Relaxed point defects in Zr6Sn2C (P21/c)

Each is one defect in a periodic cell, named by the atoms that it adds and removes. Nearby atoms may have rearranged, and its site needn't be the most stable one. Unless it was free, the lattice is the bulk crystal's, which may come from another functional.

One interstitial He atom (C6HeSn12Zr36), relaxed in r2SCAN with the lattice free:
55
Lattice="-5.9634 7.135 -0.0341 -6.2146 -0.0028 -9.0948 -11.9728 -7.1731 -0.0435" pbc="T T T"
C -12.218 -0.021 -9.094
Zr -16.173 1.203 -8.864
Zr -16.194 -5.935 -8.846
Zr -17.285 -2.075 -8.809
Zr -10.206 1.217 -8.847
Zr -11.305 5.082 -8.783
Zr -11.317 -2.099 -8.734
Sn -17.673 -4.305 -6.944
Zr -14.469 -3.444 -6.866
Sn -21.603 -0.761 -6.851
Zr -18.796 0.127 -6.877
Zr -6.841 0.158 -6.871
Sn -17.633 2.811 -6.932
Sn -11.665 2.843 -6.919
Zr -14.47 3.703 -6.878
Zr -8.526 3.71 -6.893
Sn -15.615 -0.742 -6.809
Sn -9.632 -0.722 -6.789
Zr -12.807 0.139 -6.84
Zr -15.896 -5.632 -5.036
Zr -17.075 -2.375 -4.888
Zr -11.091 -2.361 -4.876
Zr -15.955 1.486 -4.943
Zr -10.009 1.5 -4.916
Zr -11.107 4.802 -4.886
C -15.069 -3.555 -4.577
C -9.099 -3.561 -4.572
C -9.138 3.614 -4.593
Zr -7.206 2.456 -4.37
Zr -13.059 -4.78 -4.299
Zr -14.168 -1.474 -4.254
Zr -13.07 2.37 -4.312
Zr -8.203 -1.478 -4.227
Zr -8.192 5.667 -4.247
He -5.439 1.49 -3.471
Zr -17.339 -0.147 -2.357
Sn -14.538 0.747 -2.386
Sn -8.539 0.761 -2.375
Sn -2.593 0.777 -2.359
Zr -9.694 -3.685 -2.3
Zr -15.565 -3.6 -2.28
Sn -12.488 -2.82 -2.264
Zr -11.353 -0.12 -2.322
Zr -9.699 3.475 -2.296
Sn -6.475 4.297 -2.253
Sn -6.545 -2.852 -2.219
Zr -5.377 -0.217 -2.213
Zr -12.874 -5.063 -0.406
Zr -13.964 -1.196 -0.351
Zr -12.858 2.075 -0.39
Zr -6.885 2.087 -0.356
Zr -7.989 5.945 -0.361
Zr -7.999 -1.197 -0.315
C -11.984 -7.147 -0.07
C -11.962 0.004 -0.052
